Relaxed point defects in K2GaAlTeSe3 (Cmmm)

Each is one defect in a periodic cell, named by the atoms that it adds and removes. Nearby atoms may have rearranged, and its site needn't be the most stable one. Unless it was free, the lattice is the bulk crystal's, which may come from another functional.

Al in place of one Te atom (Al7Ga6K12Se18Te5, charge -2, atomic moments summing to 0.4 μB), relaxed in r2SCAN:
48
Lattice="5.81 5.8483 6.594 -5.81 5.8483 6.594 0 -11.6966 6.594" pbc="T T T"
Ga 0.418 0.036 1.586
Se 0.003 -1.881 3.356
Se 0.007 1.918 3.356
Ga 0.006 0.023 4.802
K -2.899 2.929 4.867
K 2.92 3.052 4.901
Al -0.032 -5.842 4.951
Se -0.017 -7.655 6.569
Se -0.036 -4.037 6.592
Te -1.983 -0.011 6.576
Te 1.962 0.052 6.613
Se 0.083 4.001 6.59
Al -3.396 5.843 6.6
Al -0.048 -5.858 8.223
Al -0.145 5.852 8.163
K -2.988 -2.936 8.256
K 2.889 -2.939 8.287
Ga -0.018 0.013 8.305
K -2.963 2.911 8.282
K 2.992 3.084 8.253
Se -1.849 -5.861 9.845
Se 1.695 -5.834 9.892
Se -0.027 -1.861 9.866
Se -4.062 0.001 9.88
Se 3.996 -0.006 9.881
Se -0.025 1.862 9.893
Se 1.682 5.835 9.857
Se -1.858 5.852 9.914
K 2.995 -3.048 11.503
K -2.967 -2.946 11.477
Ga -0.014 -0.012 11.454
K 2.905 2.911 11.467
K -2.979 2.96 11.502
Al -0.051 5.854 11.535
Al -0.122 -5.86 11.582
Te 4.014 -5.841 13.168
Se 0.08 -4.007 13.153
Te 1.96 -0.051 13.156
Te -1.988 0.003 13.168
Se -0.047 4.033 13.167
Se -0.011 7.65 13.192
Al -0.036 5.836 14.809
K 2.9 -3.075 14.859
K -2.895 -2.916 14.894
Ga -0.006 -0.022 14.955
Se 0.008 -1.908 16.413
Se -0.002 1.893 16.388
Ga 0.431 -0.002 18.17

Al in place of one K atom (Al7Ga6K11Se18Te6, charge +2), relaxed in r2SCAN:
48
Lattice="5.81 5.8483 6.594 -5.81 5.8483 6.594 0 -11.6966 6.594" pbc="T T T"
Ga -0.3 -0.068 1.784
Se 0.023 -1.91 3.263
Se -0.397 1.863 3.325
K 3.389 2.752 4.546
Al 0.073 -5.722 4.839
Ga 0.07 -0.191 4.947
K -2.978 2.991 5.015
Te 2.078 0.003 6.516
Se -0.337 -7.684 6.559
Se 0.082 -4.039 6.575
Te -1.893 -0.012 6.599
Se -0.053 3.848 6.585
Al -0.241 -5.811 8.14
K 3.026 -2.879 8.241
K 2.918 2.888 8.158
Al 0.077 5.708 8.186
Al 0.951 -8.703 8.302
K -2.865 -2.835 8.34
Ga 0.115 0.026 8.311
K -2.856 2.929 8.321
Se 1.642 -6.636 9.536
Se 4.103 0.028 9.848
Se 1.887 5.795 9.831
Se -1.814 -5.768 9.93
Se 0.121 -1.828 9.876
Se -3.92 0.03 9.908
Se 0.098 1.866 9.879
Se -1.655 5.706 9.881
Al -0.026 -6.138 11.515
K 2.819 -2.847 11.475
Ga 0.084 0.035 11.492
K -2.653 2.878 11.519
K 2.924 2.924 11.466
Al 0.133 5.772 11.528
K -2.519 -2.856 11.621
Se 0.168 -4.275 13.023
Te 3.795 -5.886 13.061
Te 2.062 0.077 13.224
Se 0.121 4.007 13.207
Se 0.119 7.62 13.162
Te -1.84 -0.028 13.293
Te -3.905 -5.115 13.676
Al 0.109 5.833 14.803
K 2.577 -2.991 14.875
Ga 0.136 0.157 15.004
Se 0.065 2.091 16.523
Se 0.283 -1.565 16.71
Ga 0.097 0.348 18.162

Al in place of one K atom (Al7Ga6K11Se18Te6, charge +1, atomic moments summing to 0.5 μB), relaxed in r2SCAN:
48
Lattice="5.81 5.8483 6.594 -5.81 5.8483 6.594 0 -11.6966 6.594" pbc="T T T"
Ga -0.185 -0.043 1.708
Se -0.208 1.912 3.242
Se -0.008 -1.856 3.277
K 3.267 2.785 4.576
Al 0.066 -5.784 4.905
Ga 0.059 -0.063 4.89
K -2.941 3.057 4.977
Te 2.045 0.004 6.534
Se -0.192 -7.685 6.642
Se 0.039 -4.043 6.592
Te -1.91 0.037 6.571
Se -0.04 3.928 6.591
Al -0.174 -5.787 8.232
K 2.905 2.907 8.175
Al 0.045 5.766 8.211
Al 1.407 -8.636 8.292
K 2.993 -2.911 8.255
Ga 0.074 0.021 8.304
K -2.895 2.964 8.295
K -2.897 -2.856 8.351
Se 1.687 -6.267 9.726
Se -1.84 -5.775 9.947
Se 0.079 -1.842 9.868
Se -3.943 0.018 9.922
Se 4.092 -0.009 9.885
Se 0.063 1.859 9.88
Se -1.694 5.731 9.901
Se 1.857 5.819 9.859
K 2.857 -2.913 11.478
Ga 0.049 0.016 11.478
K -2.731 2.896 11.505
K 2.918 2.928 11.48
Al 0.097 5.792 11.543
Al -0.013 -6 11.551
K -2.607 -2.906 11.677
Te 3.804 -5.906 13.065
Se 0.123 -4.167 13.116
Te 2.038 0.036 13.197
Se 0.086 4.015 13.215
Se 0.086 7.628 13.182
Te -1.898 -0.023 13.256
Te -3.875 -5.499 13.413
Al 0.083 5.836 14.825
K 2.709 -3.009 14.866
Ga 0.087 0.064 14.957
Se 0.045 1.958 16.51
Se 0.191 -1.741 16.566
Ga 0.094 0.13 18.089

One K vacancy (Al12Ga12K23Se36Te12, charge -1), relaxed in r2SCAN:
95
Lattice="-11.6201 0 6.594 0 -11.6966 6.594 11.6201 0 13.188" pbc="T T T"
Ga -0.052 -0.009 1.731
Se -0.036 -1.872 3.298
Se -4.026 -0.016 3.285
K -2.926 -2.928 4.906
Ga -0.061 -0.004 4.856
Al -0.037 -5.833 4.968
Al -5.796 -0.014 4.964
Se -0.062 -7.618 6.598
Te -3.864 -5.856 6.592
Se -0.018 -4.016 6.589
Se -5.805 -1.837 6.58
Te -2 -0.006 6.622
Te -9.653 -0.031 6.673
Al -0.017 -5.821 8.227
Al -5.799 -0.032 8.226
K -2.942 -8.778 8.284
Ga -5.829 -5.852 8.337
K -8.726 -2.966 8.296
K -2.912 -2.941 8.286
K 2.908 -2.864 8.276
Se -0.122 -9.861 9.884
Se -5.833 -7.682 9.933
Se -9.857 -5.854 9.914
Se -1.808 -5.83 9.893
Se 1.76 -5.726 9.878
Se -5.824 -3.981 9.885
Se 5.847 -3.962 9.897
Se 0.028 -1.839 9.883
Se -7.564 -0.112 9.892
Se -4 -0.008 9.883
K 2.902 -8.767 10.685
Ga 5.871 -5.845 11.439
K -2.924 -8.772 11.505
Ga -5.834 -5.806 11.495
Al -0.006 -5.802 11.539
K -8.732 -2.934 11.503
K -2.895 -2.904 11.489
K 2.919 -2.906 11.493
Al -5.79 -0.035 11.542
K -8.716 -8.767 11.951
Te 1.972 -11.657 13.112
Te 3.839 -5.893 13.096
Se -5.755 -9.929 13.196
Se 5.816 -9.91 13.155
Se -0.004 -7.622 13.156
Te -3.808 -5.828 13.173
Te 7.806 -5.847 13.21
Se -0.001 -4.017 13.202
Se -5.797 -1.82 13.2
Se 5.801 -1.8 13.177
Te 9.616 -0.013 13.163
Te -7.781 -5.801 13.253
K 2.904 -8.772 14.683
Al 5.828 -11.689 14.807
Al 0.001 -5.844 14.811
Al 5.796 -0.01 14.831
Ga 0.029 -11.689 14.887
K -2.879 -8.76 14.868
K 8.716 -8.783 14.876
Ga -5.769 -5.826 14.918
Ga 5.775 -5.85 14.884
K 2.907 -2.951 14.865
K -2.891 -2.914 14.874
K 8.695 -2.912 14.879
Se 4.035 -11.686 16.464
Se 7.6 -11.692 16.486
Se 0.025 -9.836 16.469
Se -5.694 -7.683 16.466
Se 5.788 -7.702 16.464
Se 1.792 -5.857 16.471
Se -1.776 -5.847 16.484
Se 9.815 -5.848 16.472
Se 5.779 -4.006 16.482
Se 0.014 -1.865 16.479
Se 4.025 -0.012 16.503
Ga 0.027 -11.683 18.052
Al 5.808 -11.69 18.139
K -2.883 -8.771 18.086
K 2.908 -8.778 18.054
K 8.713 -8.771 18.091
Al 0.013 -5.853 18.139
Ga 5.775 -5.862 18.055
K -2.89 -2.937 18.086
K 2.906 -2.924 18.104
Ga 0.029 -0.029 18.088
Te -1.96 -11.689 19.778
Te 1.997 -11.672 19.797
Se 5.797 -9.901 19.79
Se 0.009 -7.652 19.78
Te 3.807 -5.884 19.797
Se 0.005 -4.056 19.782
Al -0.003 -5.854 21.423
Ga 0.011 -11.69 21.523
K 2.905 -8.774 21.635
Se 0.017 -9.857 23.118
